Relaxed structures from a DFT study of an O vacancy near the interface of amorphous Al2O3 on amorphous InGaZnO4

They can include metastable forms and reference structures, such as a clean host or a free molecule. Learned potentials proposed many of the starting structures, and made any amorphous part.

A periodic cell (Al52Ga20In20O157Zn20), relaxed in r2SCAN:
269
Lattice="11 0 0 0 11 0 0 0 25.6374" pbc="T T T"
O 7.588 9.483 0.213
O 0.284 9.908 0.236
Ga 8.322 3.76 0.31
In 2.594 3.972 0.472
Zn 6.935 0.243 0.682
Zn 3.563 0.539 0.668
O 5.723 7.186 0.654
Ga 5.712 5.297 1.083
O 8.961 5.345 1.1
In 3.591 7.519 1.073
O 1.397 7.713 1.133
In 9.419 9.081 1.06
O 5.862 3.22 1.19
In 10.95 6.138 1.164
O 3.857 5.398 1.294
O 3.048 2.207 1.588
O 9.163 2.678 1.563
Zn 0.065 2.882 1.622
O 3.353 9.804 1.574
O 0.425 0.951 1.735
Zn 1.478 9.644 1.838
O 0.953 4.487 2.175
O 5.808 0.274 2.339
O 9.663 7.534 2.544
O 8.816 10.562 2.485
Ga 5.895 2.111 2.61
O 6.415 5.552 2.868
Zn 8.463 5.821 2.971
Ga 10.377 0.296 3.086
O 4.315 7.712 3.08
Ga 2.867 2.014 3.38
Zn 8.94 2.894 3.469
O 0.419 9.724 3.503
In 4.309 9.889 3.461
O 7.324 2.005 3.726
O 1.071 6.717 3.74
O 4.617 2.656 3.855
Zn 5.041 4.65 3.974
Ga 1.387 4.875 3.963
Ga 10.757 7.981 3.975
O 2.926 0.356 4.118
In 7.362 10.937 4.153
O 1.665 2.993 4.335
O 9.39 4.551 4.279
Zn 2.903 7.117 4.269
In 6.02 7.308 4.306
O 10.175 1.454 4.503
O 3.246 5.188 4.503
O 6.038 9.374 4.48
O 7.917 6.868 5.003
Zn 1.633 10.207 5.019
O 2.97 8.834 5.128
O 8.706 10.098 5.548
Zn 0.128 2.982 5.632
O 6.153 4.171 5.558
Ga 5.304 2.444 5.731
O 10.642 8.119 5.779
O 6.351 0.941 5.894
O 0.939 4.866 5.912
In 8.234 4.944 5.952
O 5.048 6.805 6.151
In 2.892 3.87 6.261
In 9.801 0.559 6.486
In 8.652 8.214 6.577
Zn 0.293 6.49 6.695
O 0.829 10.715 6.729
In 3.857 8.283 6.932
O 9.767 2.644 7.045
Zn 2.648 0.85 7.188
O 1.546 2.452 7.158
O 4.079 10.422 7.318
Zn 5.622 5.342 7.381
O 9.412 6.276 7.367
O 1.728 7.661 7.614
In 6.343 10.818 7.609
O 7.424 4.439 7.822
O 7.022 8.806 7.781
Ga 0.789 9.259 7.888
O 4.008 4.337 7.995
O 8.401 0.449 8.11
In 8.069 2.565 8.512
O 10.091 9.056 8.627
O 6.029 1.886 8.666
Ga 4.378 2.709 8.79
In 0.263 3.037 8.779
Zn 8.588 5.505 9.016
O 4.176 8.316 9.04
O 3.31 1.169 9.147
Ga 3.864 10.195 9.232
O 5.864 6.096 9.265
O 1.937 9.764 9.34
O 10.958 1.096 9.509
Zn 2.237 7.574 9.569
In 6.294 8.128 9.633
O 9.453 3.795 9.65
O 5.7 10.369 9.759
In 9.353 10.916 9.948
O 1.678 3.902 10.026
Ga 9.96 7.907 10.139
Zn 1.625 0.487 10.167
O 8.298 7.056 10.214
Ga 4.69 5.31 10.411
O 0.461 6.924 10.368
O 4.492 3.456 10.52
Zn 6.159 1.165 10.567
O 8.076 1.497 10.568
O 3.186 6.423 10.787
Ga 2.801 3.043 11.286
O 9.739 9.377 11.297
In 1.147 5.347 11.612
O 2.165 1.396 11.728
In 9.194 2.84 11.723
O 3.37 9.384 11.82
Zn 7.546 6.284 11.979
Ga 4.217 7.539 11.976
O 5.887 8.506 11.954
O 5.438 5.955 12.055
O 5.222 1.206 12.223
O 10.969 3.65 12.269
O 8.124 4.532 12.386
Zn 4.977 10.327 12.438
O 2.775 4.287 12.604
O 10.1 1.049 12.758
Ga 0.912 1.251 13.058
Ga 9.79 8.966 13.104
O 8.303 7.762 13.207
Ga 2.279 9.122 13.325
Zn 4.338 4.913 13.449
O 0.537 8.288 13.41
O 3.255 7.372 13.505
O 0.49 5.636 13.63
Ga 5.919 2.039 13.671
O 7.771 2.179 13.738
Ga 6.689 8.44 13.762
O 1.529 10.749 13.92
O 5.864 3.844 14.002
Al 7.746 4.058 14.044
Al 0.059 3.992 14.066
O 6.246 10.193 14.069
O 0.986 2.505 14.345
Al 0.628 6.995 14.646
O 9.488 9.947 14.606
In 9.298 1.083 14.784
O 9.428 3.771 14.838
O 7.475 5.586 15.022
O 3.13 9.247 15.102
O 5.74 7.614 15.216
O 4.131 5.71 15.348
Al 3.648 7.52 15.323
O 5.313 1.457 15.364
O 10.207 7.253 15.633
O 1.974 6.781 15.719
Al 1.962 10.447 15.659
Al 6.181 10.939 15.67
O 3.078 3.414 15.83
Al 5.837 5.699 15.817
Al 1.415 2.528 16.086
O 0.667 4.276 16.061
Al 2.453 5.061 16.08
Al 8.639 6.503 16.052
Al 9.833 8.992 16.08
O 7.822 0.321 16.218
O 2.264 1.01 16.312
Al 4.6 2.768 16.409
O 8.182 8.262 16.354
O 0.479 9.675 16.373
O 10.54 1.874 16.483
Al 9.82 3.575 16.664
O 5.754 4.108 16.763
O 5.529 9.758 16.794
Al 6.513 8.229 16.929
O 8.077 2.807 17.24
O 8.929 5.146 17.183
O 3.959 7.67 17.291
O 6.66 6.398 17.355
Al 7.285 4.322 17.619
O 2.735 10.17 17.698
Al 7.899 1.152 17.777
O 4.305 1.947 17.929
O 2.519 5.223 17.851
Al 4.194 9.315 17.852
Al 2.643 1.065 18.148
O 1.546 2.594 18.058
Al 0.992 9.592 18.084
Al 2.738 6.882 18.341
O 10.321 3.521 18.494
O 10.186 9.102 18.547
O 6.485 0.533 18.643
Al 10.886 1.795 18.631
Al 1.158 4.313 18.645
O 1.378 7.955 18.562
O 6.744 8.505 18.71
O 0.874 0.216 18.827
O 9.323 0.817 18.756
O 0.121 5.755 18.888
Al 7.207 6.792 19.143
Al 9.461 5.052 19.212
O 7.472 4.747 19.326
O 8.945 6.841 19.323
Al 10.698 7.445 19.272
Al 5.125 1.519 19.473
O 4.553 9.348 19.634
Al 9.48 10.305 19.655
Al 6.383 9.971 19.794
O 3.343 0.897 19.888
O 3.465 6.743 19.949
O 1.885 4.249 20.344
O 5.954 6.392 20.344
O 0.45 1.927 20.441
O 6.002 2.804 20.452
O 7.995 10.176 20.511
Al 0.975 0.21 20.716
Al 4.849 7.766 20.746
Al 6.161 4.627 20.786
O 2.068 9.766 20.845
O 5.572 0.356 20.877
O 9.775 4.713 20.94
Al 3.759 10.477 20.948
O 0.111 7.483 21
Al 2.957 5.478 21.063
O 10.448 10.375 21.081
Al 1.307 3.002 21.476
O 6.206 8.779 21.458
O 4.387 4.572 21.63
Al 6.609 1.658 21.82
Al 0.062 5.787 21.812
Al 1.667 8.18 21.774
O 3.618 8.252 22.008
Al 7.596 9.614 22.139
O 1.832 6.287 22.157
O 8.275 2.34 22.251
O 7.195 4.857 22.299
Al 8.879 4.196 22.39
O 1.005 0.482 22.528
O 2.703 2.461 22.499
O 0.447 3.984 22.632
O 3.874 10.936 22.756
Al 4.159 3.368 22.913
Al 10.613 10.246 22.872
O 6.992 0.1 23.005
O 9.067 9.077 22.988
O 5.624 2.398 23.126
O 9.79 5.944 23.086
Al 2.475 0.857 23.306
O 0.773 8.864 23.275
O 5.033 6.439 23.593
Al 4.153 7.909 23.634
Al 6.586 5.757 23.711
Al 5.355 10.831 23.741
Al 9.285 7.464 23.764
Al 8.714 1.724 23.876
O 10.005 0.528 24.183
O 9.324 3.545 24.198
O 7.586 7.166 24.188
O 5.367 9.124 24.25
Al 0.111 3.928 24.326
O 4.08 3.486 24.678
O 2.834 8.041 24.761
O 2.156 0.51 24.959
Al 5.731 2.651 25.031
Al 1.052 8.394 25.014
O 6.705 4.601 25.094
O 5.207 0.815 25.224
O 7.515 1.952 25.186
O 0.995 5.149 25.209
O 10.273 7.661 25.229
Al 6.57 8.224 25.201
O 0.608 2.563 25.317
Al 0.453 0.735 25.498

A periodic cell (Al52Ga20In20O157Zn20, charge +1, net moment 1 μB), relaxed in r2SCAN:
269
Lattice="11 0 0 0 11 0 0 0 25.6374" pbc="T T T"
O 7.555 9.512 0.22
Ga 8.294 3.76 0.291
O 0.286 9.944 0.256
In 2.584 3.948 0.5
Zn 6.972 0.29 0.75
Zn 3.573 0.495 0.682
O 5.692 7.212 0.658
In 9.397 9.123 1.026
Ga 5.701 5.323 1.053
O 8.995 5.304 1.134
In 10.947 6.165 1.144
In 3.577 7.521 1.094
O 1.389 7.73 1.143
O 5.853 3.234 1.196
O 3.848 5.378 1.356
O 9.069 2.639 1.573
Zn 10.95 2.923 1.627
O 3.323 9.803 1.629
O 3.243 2.195 1.714
O 0.436 1.009 1.766
Zn 1.444 9.638 1.868
O 0.95 4.465 2.161
O 5.756 0.302 2.396
O 8.724 10.661 2.42
O 9.623 7.577 2.51
Ga 5.548 2.132 2.581
O 6.402 5.588 2.828
Zn 8.423 5.895 2.938
Ga 10.308 0.344 3.049
O 4.286 7.691 3.116
Zn 8.677 2.921 3.402
Ga 2.748 1.984 3.455
O 0.335 9.763 3.497
In 4.254 9.872 3.523
O 1.003 6.745 3.715
O 7.012 2.147 3.816
Zn 4.923 4.769 3.864
Ga 1.302 4.914 3.928
Ga 10.68 8.011 3.969
O 4.484 2.735 4.063
In 7.307 10.968 4.14
O 2.874 0.348 4.198
O 9.419 4.458 4.29
Zn 2.838 7.136 4.282
In 6.024 7.324 4.327
O 9.973 1.495 4.443
O 1.556 2.993 4.397
O 3.145 5.19 4.517
O 6.002 9.394 4.521
O 7.989 6.929 4.905
Zn 1.563 10.158 5.026
O 2.939 8.829 5.16
Zn 10.734 3.185 5.378
O 6.3 4.4 5.362
Ga 5.881 2.609 5.45
O 8.714 10.108 5.465
O 10.652 8.146 5.782
O 0.803 4.882 5.893
In 8.302 5.076 5.944
O 6.396 0.962 5.966
O 4.997 6.742 6.122
In 2.67 3.853 6.162
In 9.824 0.544 6.448
In 8.666 8.272 6.57
Zn 0.28 6.522 6.737
O 0.817 10.68 6.754
In 3.867 8.252 6.954
O 9.882 2.595 7.053
O 4.523 3.372 7.053
Zn 2.57 0.655 7.318
O 1.806 2.402 7.323
Zn 5.644 5.211 7.255
O 9.388 6.309 7.378
O 4.106 10.374 7.368
O 1.726 7.614 7.619
In 6.364 10.767 7.648
O 7.462 4.343 7.744
O 6.968 8.734 7.694
Ga 0.761 9.204 7.901
O 8.451 0.39 8.082
In 8.115 2.496 8.521
O 10.05 8.993 8.608
O 6.126 1.727 8.748
Ga 4.455 2.453 8.681
In 0.29 2.972 8.747
Zn 8.609 5.417 9.002
O 5.692 5.969 9.089
O 4.179 8.253 9.064
O 3.374 1.015 9.251
O 1.919 9.681 9.346
Ga 3.913 10.11 9.327
O 0.023 1.028 9.483
O 9.464 3.743 9.641
Zn 2.182 7.572 9.602
In 6.294 8.005 9.558
O 5.779 10.238 9.787
In 9.403 10.87 9.935
O 1.649 3.942 9.96
Ga 9.901 7.849 10.132
Zn 1.634 0.365 10.245
O 4.37 3.493 10.203
O 8.223 6.986 10.173
Ga 4.649 5.306 10.427
O 0.406 6.876 10.353
Zn 6.27 1.006 10.628
O 8.152 1.442 10.581
O 3.16 6.442 10.804
Ga 2.785 3.018 11.154
O 9.728 9.32 11.287
In 1.163 5.335 11.607
O 2.154 1.41 11.714
In 9.213 2.822 11.748
O 3.377 9.417 11.795
O 5.45 5.932 11.999
Zn 7.545 6.276 12.012
Ga 4.224 7.546 11.982
O 5.877 8.485 12.024
O 5.248 1.207 12.214
O 10.978 3.669 12.276
O 8.141 4.526 12.388
O 2.876 4.263 12.466
Zn 4.991 10.32 12.49
O 10.131 1.056 12.783
Ga 0.94 1.278 13.081
Ga 9.802 8.945 13.104
O 8.309 7.748 13.213
Ga 2.294 9.141 13.326
O 0.559 8.291 13.402
Zn 4.34 4.883 13.468
O 3.265 7.395 13.508
O 0.606 5.624 13.646
Ga 5.943 2.032 13.677
O 7.798 2.181 13.75
Ga 6.702 8.444 13.79
O 1.553 10.766 13.928
O 5.881 3.838 13.983
Al 0.075 4.009 14.077
Al 7.76 4.063 14.053
O 6.272 10.208 14.09
O 1.03 2.544 14.349
Al 0.667 7.005 14.645
O 9.494 9.937 14.598
In 9.315 1.07 14.8
O 9.445 3.813 14.842
O 7.473 5.595 15.026
O 3.155 9.267 15.101
O 5.75 7.628 15.242
O 4.143 5.721 15.332
Al 3.667 7.54 15.333
O 5.329 1.468 15.373
O 10.223 7.252 15.604
O 1.995 6.807 15.741
Al 1.982 10.458 15.674
Al 6.198 10.952 15.693
O 3.092 3.435 15.837
Al 5.843 5.722 15.838
Al 8.66 6.503 16.041
Al 1.428 2.547 16.097
O 0.678 4.293 16.086
Al 2.461 5.079 16.093
Al 9.849 8.989 16.071
O 7.842 0.325 16.237
O 2.272 1.027 16.32
Al 4.611 2.781 16.416
O 8.203 8.257 16.363
O 0.489 9.682 16.376
O 10.55 1.892 16.472
Al 9.83 3.59 16.671
O 5.763 4.122 16.765
O 5.547 9.771 16.813
Al 6.534 8.241 16.949
O 8.087 2.824 17.244
O 8.938 5.163 17.192
O 3.972 7.684 17.301
O 6.661 6.409 17.377
Al 7.293 4.34 17.628
O 2.744 10.182 17.698
Al 7.914 1.171 17.79
O 4.314 1.959 17.936
O 2.534 5.238 17.863
Al 4.204 9.329 17.862
O 1.554 2.607 18.071
Al 0.997 9.606 18.092
Al 2.651 1.079 18.157
Al 2.748 6.9 18.349
O 10.33 3.535 18.504
Al 1.168 4.331 18.65
O 1.388 7.973 18.58
O 10.198 9.118 18.565
O 6.498 0.556 18.658
Al 10.9 1.813 18.653
O 6.762 8.521 18.728
O 0.888 0.23 18.841
O 9.338 0.836 18.769
O 0.131 5.771 18.901
Al 9.47 5.067 19.221
Al 7.218 6.806 19.158
O 7.479 4.759 19.338
O 8.955 6.853 19.341
Al 10.706 7.462 19.286
Al 5.131 1.537 19.481
O 4.565 9.368 19.646
Al 9.491 10.323 19.667
Al 6.395 9.991 19.801
O 3.353 0.914 19.898
O 3.475 6.762 19.959
O 1.892 4.268 20.354
O 5.966 6.412 20.364
O 0.46 1.941 20.46
O 5.998 2.825 20.468
O 8.005 10.199 20.524
Al 0.987 0.226 20.731
Al 6.168 4.646 20.794
Al 4.858 7.787 20.755
O 5.581 0.375 20.894
O 2.081 9.786 20.867
O 9.784 4.729 20.952
O 0.115 7.503 21.017
Al 3.772 10.499 20.961
Al 2.964 5.498 21.072
O 10.457 10.395 21.097
Al 1.314 3.024 21.485
O 6.213 8.801 21.477
O 4.393 4.597 21.652
Al 6.606 1.682 21.827
Al 0.068 5.805 21.82
Al 1.676 8.196 21.782
O 3.624 8.262 22.021
Al 7.604 9.64 22.149
O 1.837 6.303 22.169
O 8.274 2.361 22.258
O 7.202 4.872 22.312
Al 8.886 4.206 22.395
O 2.704 2.48 22.514
O 1.011 0.496 22.555
O 0.449 3.996 22.646
O 3.884 10.958 22.777
Al 4.155 3.392 22.928
Al 10.622 10.265 22.882
O 7.011 0.13 23.027
O 9.072 9.102 23.006
O 5.616 2.41 23.145
O 9.799 5.955 23.106
Al 2.486 0.879 23.321
O 0.78 8.884 23.289
O 5.034 6.454 23.63
Al 4.15 7.924 23.647
Al 6.592 5.78 23.712
Al 9.287 7.483 23.763
Al 5.369 10.85 23.757
Al 8.697 1.722 23.874
O 10.012 0.557 24.21
O 9.329 3.553 24.219
O 7.591 7.184 24.21
Al 0.113 3.961 24.336
O 5.36 9.143 24.254
O 4.067 3.487 24.703
O 2.837 8.065 24.785
O 2.168 0.57 24.99
Al 5.714 2.643 25.038
Al 1.056 8.419 25.02
O 6.704 4.63 25.109
O 7.5 1.975 25.184
O 1.012 5.176 25.218
O 10.273 7.69 25.233
Al 6.554 8.244 25.203
O 5.213 0.816 25.258
O 0.623 2.612 25.366
Al 0.459 0.771 25.513

A periodic cell (Al52Ga20In20O157Zn20, charge +2), relaxed in r2SCAN:
269
Lattice="11 0 0 0 11 0 0 0 25.6374" pbc="T T T"
O 7.546 9.49 0.229
O 0.279 9.915 0.24
Ga 8.315 3.708 0.268
In 2.593 3.911 0.53
Zn 3.566 0.489 0.699
O 5.692 7.207 0.669
Zn 6.941 0.252 0.769
Ga 5.701 5.312 1.031
In 9.395 9.108 0.996
O 9.025 5.248 1.111
In 10.965 6.125 1.111
In 3.588 7.509 1.111
O 5.825 3.212 1.215
O 1.399 7.706 1.15
O 3.853 5.361 1.377
O 9.079 2.605 1.583
Zn 10.964 2.882 1.621
O 3.293 9.857 1.749
O 0.422 0.961 1.764
O 3.203 2.137 1.793
Zn 1.422 9.63 1.841
O 0.969 4.417 2.181
O 8.707 10.614 2.444
O 5.751 0.285 2.453
O 9.617 7.522 2.454
Ga 5.596 2.119 2.615
O 6.426 5.608 2.802
Zn 8.408 5.886 2.86
Ga 10.282 0.328 3.048
O 4.324 7.703 3.126
Zn 8.71 2.937 3.403
O 0.291 9.71 3.449
Ga 2.8 1.937 3.55
In 4.24 9.877 3.614
O 1.029 6.705 3.724
O 7.061 2.147 3.825
Zn 4.977 4.761 3.841
Ga 1.355 4.884 3.932
Ga 10.65 7.926 3.909
O 4.527 2.722 4.091
In 7.319 10.972 4.174
O 9.503 4.454 4.298
Zn 2.883 7.101 4.268
In 6.07 7.339 4.33
O 2.877 0.381 4.535
O 9.993 1.482 4.451
O 1.609 2.971 4.481
O 3.195 5.168 4.489
O 6.004 9.403 4.585
O 8.052 6.981 4.878
Zn 1.387 9.865 5.042
O 2.954 8.793 5.165
Zn 10.77 3.198 5.342
O 6.413 4.434 5.285
Ga 5.93 2.66 5.492
O 8.738 10.144 5.52
O 10.717 8.165 5.708
In 8.361 5.133 5.907
O 6.41 0.979 5.961
O 0.914 4.883 5.96
O 5.022 6.735 6.103
In 2.762 3.864 6.177
In 9.872 0.563 6.494
Zn 2.787 0.574 6.635
In 8.753 8.305 6.602
Zn 0.363 6.564 6.73
O 0.862 10.693 6.721
O 4.675 3.468 6.964
In 3.91 8.239 6.969
O 10.131 2.585 7.061
Zn 5.713 5.228 7.258
O 9.464 6.325 7.343
O 4.16 10.369 7.346
O 2.413 2.285 7.516
O 1.76 7.681 7.605
In 6.424 10.773 7.644
O 7.547 4.358 7.693
O 7.016 8.727 7.668
Ga 0.818 9.296 7.969
O 8.488 0.466 8.118
Ga 4.237 2.383 8.53
O 10.076 9 8.548
In 8.024 2.519 8.577
O 6.026 1.75 8.653
In 0.314 2.921 8.798
Zn 8.687 5.423 8.981
O 5.731 5.987 9.073
O 4.223 8.267 9.057
Ga 3.967 10.12 9.312
O 0.063 0.953 9.422
O 1.952 9.649 9.398
O 3.571 0.928 9.555
O 9.459 3.715 9.626
Zn 2.184 7.593 9.612
In 6.338 8.022 9.555
O 5.883 10.215 9.742
O 1.66 3.918 9.927
O 4.335 3.501 10.053
O 8.258 6.992 10.129
Ga 9.924 7.878 10.09
In 9.383 10.976 10.054
Zn 1.725 0.384 10.2
O 0.401 6.86 10.316
Ga 4.65 5.292 10.378
Zn 6.089 1.079 10.54
O 8.04 1.502 10.589
O 3.164 6.438 10.767
Ga 2.851 2.98 11.12
O 9.722 9.331 11.256
In 1.18 5.316 11.588
O 2.089 1.446 11.702
In 9.159 2.847 11.772
O 3.405 9.402 11.798
O 5.446 5.917 11.953
Zn 7.529 6.3 11.985
Ga 4.233 7.534 11.966
O 5.897 8.465 11.996
O 5.222 1.22 12.22
O 10.937 3.696 12.257
O 2.914 4.254 12.401
O 8.109 4.554 12.38
Zn 4.998 10.325 12.489
O 10.094 1.034 12.699
Ga 0.9 1.261 13.058
Ga 9.805 8.934 13.081
O 8.309 7.753 13.185
Ga 2.296 9.133 13.306
O 0.557 8.273 13.363
Zn 4.336 4.892 13.458
O 3.269 7.376 13.491
O 0.668 5.606 13.634
Ga 5.943 2.038 13.669
O 7.803 2.198 13.731
Ga 6.702 8.439 13.783
O 1.524 10.752 13.903
O 5.875 3.843 13.975
Al 7.743 4.088 14.05
Al 0.063 4.016 14.065
O 6.268 10.203 14.077
O 0.985 2.528 14.324
Al 0.673 6.997 14.622
O 9.495 9.937 14.569
In 9.3 1.063 14.781
O 9.431 3.844 14.827
O 7.457 5.609 15.022
O 3.141 9.262 15.078
O 5.744 7.632 15.233
O 4.136 5.717 15.322
Al 3.661 7.536 15.323
O 5.33 1.469 15.361
O 10.215 7.245 15.561
O 1.989 6.808 15.735
Al 1.964 10.45 15.652
Al 6.187 10.948 15.684
O 3.077 3.426 15.812
Al 5.831 5.727 15.843
Al 8.66 6.496 16.031
Al 9.845 8.981 16.042
Al 1.409 2.536 16.074
O 0.667 4.285 16.067
Al 2.448 5.073 16.078
O 7.835 0.318 16.223
O 2.255 1.017 16.3
O 10.527 1.886 16.436
Al 4.6 2.78 16.402
O 8.204 8.252 16.351
O 0.479 9.67 16.364
Al 9.818 3.585 16.659
O 5.754 4.122 16.759
O 5.542 9.767 16.809
Al 6.536 8.241 16.947
O 8.077 2.819 17.232
O 8.93 5.159 17.187
O 3.967 7.679 17.292
O 6.651 6.411 17.378
Al 7.284 4.333 17.624
O 2.737 10.176 17.685
Al 7.913 1.165 17.779
O 2.527 5.228 17.849
O 4.305 1.952 17.919
Al 4.198 9.323 17.858
Al 2.643 1.069 18.14
O 1.54 2.593 18.056
Al 0.989 9.594 18.082
Al 2.745 6.889 18.341
O 10.323 3.522 18.494
Al 1.168 4.319 18.644
O 1.388 7.963 18.578
O 10.198 9.105 18.568
O 6.496 0.554 18.655
Al 10.897 1.804 18.665
O 6.766 8.521 18.727
O 0.884 0.217 18.84
O 9.336 0.827 18.762
O 0.13 5.757 18.905
Al 9.467 5.055 19.218
Al 7.217 6.801 19.156
O 7.471 4.75 19.336
O 8.954 6.841 19.342
Al 10.705 7.451 19.286
Al 5.125 1.536 19.467
O 4.565 9.363 19.645
Al 9.491 10.312 19.662
Al 6.397 9.99 19.796
O 3.354 0.908 19.887
O 3.476 6.749 19.952
O 1.903 4.249 20.347
O 5.969 6.409 20.372
O 0.462 1.924 20.464
O 5.982 2.825 20.467
O 8.005 10.196 20.525
Al 0.988 0.207 20.731
Al 6.168 4.643 20.793
Al 4.856 7.782 20.75
O 5.582 0.373 20.896
O 9.781 4.709 20.949
O 2.092 9.776 20.875
O 0.114 7.488 21.018
Al 3.777 10.502 20.954
Al 2.967 5.486 21.069
O 10.458 10.377 21.095
Al 1.325 3.008 21.48
O 6.206 8.802 21.486
O 4.393 4.595 21.676
Al 6.593 1.684 21.814
Al 0.067 5.785 21.812
Al 1.681 8.175 21.773
O 3.623 8.224 22.029
Al 7.608 9.63 22.145
O 8.263 2.345 22.25
O 1.834 6.281 22.167
O 7.203 4.852 22.316
Al 8.888 4.178 22.39
O 2.706 2.459 22.522
O 1.009 0.473 22.564
O 0.453 3.973 22.641
O 3.89 10.942 22.78
Al 4.151 3.376 22.939
Al 10.625 10.237 22.876
O 7.036 0.129 23.045
O 9.072 9.078 23.007
O 9.806 5.925 23.109
O 5.609 2.385 23.159
Al 2.487 0.854 23.324
O 0.788 8.858 23.287
Al 6.598 5.756 23.716
O 5.044 6.444 23.681
Al 4.157 7.914 23.653
Al 9.294 7.455 23.754
Al 5.378 10.844 23.756
Al 8.658 1.656 23.853
O 10 0.524 24.211
O 9.333 3.513 24.214
O 7.603 7.154 24.225
Al 0.119 3.923 24.327
O 5.37 9.136 24.252
O 4.06 3.454 24.725
O 2.857 8.081 24.814
O 2.172 0.538 24.999
Al 1.064 8.396 25.01
Al 5.712 2.62 25.052
O 6.704 4.602 25.12
O 7.495 1.953 25.198
O 1.031 5.129 25.221
O 10.286 7.659 25.227
Al 6.552 8.22 25.193
O 5.213 0.788 25.282
O 0.629 2.579 25.37
Al 0.451 0.744 25.496
